Relaxed structures from a DFT study of Pd on C's site in SiC (P63mc)

They can include metastable forms and reference structures, such as a clean host or a free molecule. Learned potentials proposed many of the starting structures, and made any amorphous part.

A periodic cell (C47PdSi48, charge -4), relaxed in DD-RSH-CAM:
96
Lattice="0 0 10.0772 9.2335 5.3309 0 0 10.6619 0" pbc="T T T"
Si 4.635 2.678 0.018
Si 0.006 5.322 0.001
Si 3.089 5.339 0.015
Si 6.165 5.345 0.004
Si 4.609 8.012 0.009
Si 3.079 10.677 0.003
Si 6.149 10.67 0.006
C 1.557 2.693 1.843
C 7.642 8.035 1.817
C 9.225 15.934 1.791
C 3.082 5.337 1.893
C 6.155 5.34 1.887
C 1.541 7.994 1.885
C 4.607 7.994 1.889
C 3.074 10.675 1.888
C 6.148 10.666 1.887
C 9.231 10.66 1.881
C 4.62 13.327 1.9
C 7.691 13.317 1.879
Si 9.198 7.091 2.28
Si 3.05 1.796 2.539
Si 1.543 4.433 2.517
Si 4.613 4.446 2.531
Si 3.073 7.109 2.532
Si 6.157 7.123 2.53
Si 1.514 9.79 2.497
Si 4.609 9.77 2.521
Si 7.681 9.766 2.516
Si 6.162 12.432 2.528
Si 9.226 12.435 2.517
Si 7.7 15.103 2.506
C 4.619 4.446 4.422
C 1.568 4.507 4.405
C 3.061 7.122 4.419
C 6.084 7.136 4.413
C 1.581 9.776 4.365
C 4.595 9.781 4.41
C 7.681 9.755 4.409
C 6.173 12.391 4.413
C 9.228 12.393 4.393
C 3.172 12.46 4.42
C 7.58 14.997 4.368
Pd 0.157 1.406 4.472
Si 3.087 5.351 5.036
Si 6.162 5.351 5.019
Si 4.57 8.015 5.028
Si 6.146 10.643 5.029
Si 9.231 10.634 5.023
Si 3.061 10.693 5.028
Si 4.664 13.331 5.041
Si 1.481 8.002 5.069
Si 7.639 7.976 5.067
Si 7.711 13.273 5.055
Si 1.748 2.8 5.154
Si 9.168 15.318 5.284
C 3.087 5.339 6.928
C 6.156 5.332 6.916
C 4.611 8.004 6.924
C 3.063 10.666 6.922
C 6.14 10.663 6.921
C 9.23 10.661 6.921
C 4.63 13.329 6.932
C 1.59 2.716 7.029
C 9.223 5.345 7.035
C 1.567 7.968 6.953
C 7.663 8.03 6.963
C 7.657 13.295 6.95
Si 7.689 6.245 7.545
Si 0.002 8.847 7.504
Si 1.535 0.917 7.552
Si 0.001 3.556 7.556
Si 3.117 3.58 7.58
Si 1.552 6.211 7.563
Si 4.618 6.229 7.554
Si 3.075 8.884 7.562
Si 6.137 8.906 7.564
Si 7.683 11.538 7.563
Si 4.613 11.558 7.551
Si 6.161 14.213 7.566
C 1.557 0.898 9.445
C 0.003 3.563 9.443
C 7.685 6.229 9.436
C 0.011 8.848 9.425
C 6.127 8.909 9.442
C 4.621 11.568 9.45
C 3.126 3.58 9.468
C 6.172 3.568 9.461
C 1.55 6.211 9.457
C 4.625 6.238 9.452
C 3.079 8.901 9.457
C 7.699 11.543 9.454
Si 7.687 8.008 10.047
Si 9.232 15.975 10.022
Si 1.55 2.681 10.063
Si 1.539 7.993 10.076
Si 7.708 13.326 10.074

A periodic cell (C47PdSi48, charge -3, net moment 1 μB), relaxed in DD-RSH-CAM:
96
Lattice="0 0 10.0772 9.2335 5.3309 0 0 10.6619 0" pbc="T T T"
Si 4.631 2.676 0.015
Si 0.003 5.324 0.001
Si 3.09 5.339 0.013
Si 6.161 5.341 0.003
Si 4.61 8.01 0.007
Si 3.077 10.674 0.001
Si 6.149 10.668 0.003
C 1.565 2.696 1.841
C 7.642 8.033 1.816
C 9.223 15.929 1.789
C 4.618 2.666 1.898
C 3.081 5.338 1.893
C 6.154 5.34 1.885
C 1.541 7.991 1.884
C 4.611 7.997 1.89
C 3.073 10.673 1.886
C 6.147 10.665 1.886
C 9.23 10.659 1.882
C 7.688 13.316 1.882
Si 9.203 7.095 2.247
Si 3.055 1.794 2.533
Si 1.542 4.437 2.519
Si 4.615 4.446 2.527
Si 3.075 7.112 2.53
Si 6.159 7.123 2.528
Si 1.516 9.782 2.495
Si 4.609 9.774 2.522
Si 7.681 9.766 2.515
Si 6.156 12.434 2.527
Si 9.228 12.435 2.515
Si 7.699 15.101 2.504
Pd 0.133 1.39 4.448
C 4.617 4.447 4.419
C 1.565 4.501 4.407
C 3.073 7.123 4.419
C 6.116 7.13 4.414
C 1.585 9.774 4.365
C 4.601 9.783 4.413
C 7.685 9.772 4.407
C 6.164 12.404 4.415
C 9.229 12.398 4.393
C 3.137 12.461 4.419
C 7.591 15.027 4.373
Si 0 5.312 5.027
Si 6.155 5.348 5.025
Si 3.089 5.353 5.037
Si 4.589 8.012 5.031
Si 3.065 10.69 5.029
Si 6.146 10.653 5.031
Si 4.65 13.334 5.04
Si 1.489 7.998 5.067
Si 7.655 8.013 5.077
Si 7.713 13.288 5.058
Si 1.701 2.795 5.154
Si 9.188 15.298 5.304
C 0 5.333 6.924
C 3.09 5.338 6.928
C 6.158 5.332 6.92
C 4.615 8.005 6.924
C 3.064 10.666 6.921
C 6.142 10.663 6.922
C 4.626 13.33 6.93
C 1.591 2.715 7.022
C 9.223 5.341 7.041
C 1.57 7.968 6.951
C 7.668 8.028 6.965
C 7.657 13.296 6.952
Si 0.001 8.841 7.514
Si 1.536 0.914 7.557
Si 0.004 3.56 7.56
Si 3.118 3.58 7.585
Si 1.554 6.21 7.566
Si 4.62 6.231 7.554
Si 7.688 6.242 7.555
Si 3.077 8.882 7.562
Si 6.138 8.903 7.562
Si 7.682 11.54 7.563
Si 4.612 11.557 7.553
Si 6.159 14.211 7.566
C 0.005 3.563 9.446
C 7.682 6.226 9.44
C 0.006 8.843 9.428
C 6.129 8.906 9.441
C 1.553 11.557 9.446
C 3.123 3.579 9.466
C 6.168 3.564 9.46
C 1.548 6.209 9.459
C 4.624 6.237 9.452
C 3.077 8.897 9.457
C 7.696 11.54 9.455
C 4.618 11.564 9.45
Si 7.687 8.006 10.046
Si 9.23 15.971 10.021
Si 1.551 2.678 10.059
Si 1.536 7.991 10.075
Si 7.704 13.323 10.076

A periodic cell (C47PdSi48, charge -2), relaxed in DD-RSH-CAM:
96
Lattice="0 0 10.0772 9.2335 5.3309 0 0 10.6619 0" pbc="T T T"
Si 4.62 2.679 0.005
Si 3.08 5.34 0.002
Si 6.15 5.343 -0.001
Si 4.6 8.011 0.001
Si 6.141 10.673 -0.001
C 1.558 2.701 1.834
C 7.651 8.032 1.827
C 9.221 15.962 1.815
C 4.614 2.672 1.889
C 3.078 5.342 1.885
C 6.148 5.345 1.884
C 1.535 7.997 1.881
C 4.604 8.004 1.885
C 3.067 10.678 1.883
C 6.14 10.672 1.883
C 9.225 10.664 1.877
C 7.685 13.326 1.879
Si 9.216 7.124 2.31
Si 3.06 1.795 2.522
Si 1.537 4.45 2.509
Si 7.69 4.449 2.503
Si 4.611 4.45 2.522
Si 3.068 7.115 2.527
Si 6.148 7.124 2.521
Si 1.518 9.786 2.498
Si 4.601 9.78 2.519
Si 7.678 9.778 2.51
Si 6.152 12.443 2.524
Si 9.224 12.439 2.511
C 4.612 4.448 4.414
C 1.554 4.489 4.4
C 3.061 7.115 4.415
C 6.082 7.13 4.41
C 1.589 9.763 4.367
C 4.597 9.785 4.409
C 7.673 9.788 4.402
C 6.163 12.418 4.41
C 9.224 12.402 4.388
C 3.143 12.458 4.411
C 7.599 15.048 4.372
Pd 0.054 1.371 4.502
Si 3.082 5.351 5.031
Si 6.147 5.351 5.026
Si 4.569 8.016 5.031
Si 3.067 10.685 5.028
Si 6.137 10.665 5.03
Si 9.227 10.65 5.025
Si 4.653 13.336 5.035
Si 1.69 2.767 5.101
Si 1.492 7.985 5.066
Si 7.584 8.039 5.076
Si 7.711 13.293 5.059
Si 9.201 15.26 5.315
C 4.616 2.673 6.924
C 3.081 5.337 6.92
C 6.153 5.337 6.919
C 4.607 8.008 6.922
C 3.059 10.669 6.92
C 6.136 10.668 6.92
C 9.226 10.668 6.92
C 1.567 2.704 6.978
C 9.219 5.349 7.036
C 1.564 7.971 6.954
C 7.659 8.031 6.962
C 7.652 13.302 6.953
Si 4.611 6.233 7.549
Si 4.606 11.561 7.549
Si 9.228 14.175 7.523
Si 1.533 0.912 7.556
Si 3.099 3.578 7.565
Si 6.15 3.553 7.562
Si 1.547 6.213 7.562
Si 7.681 6.245 7.555
Si 3.071 8.884 7.561
Si 6.129 8.907 7.561
Si 9.227 8.895 7.551
Si 7.675 11.545 7.561
C 1.541 0.9 9.446
C 4.613 6.237 9.447
C 7.676 6.229 9.444
C 6.122 8.908 9.444
C 9.228 8.893 9.439
C 4.609 11.567 9.446
C 9.23 14.185 9.438
C 3.103 3.576 9.45
C 6.157 3.566 9.456
C 1.538 6.212 9.455
C 3.068 8.901 9.455
C 7.687 11.544 9.453
Si 1.546 2.684 10.048
Si 7.673 8.012 10.042
Si 9.223 15.976 10.028
Si 1.529 7.995 10.072
Si 3.069 10.678 10.075
Si 9.228 10.659 10.072
Si 7.694 13.327 10.072
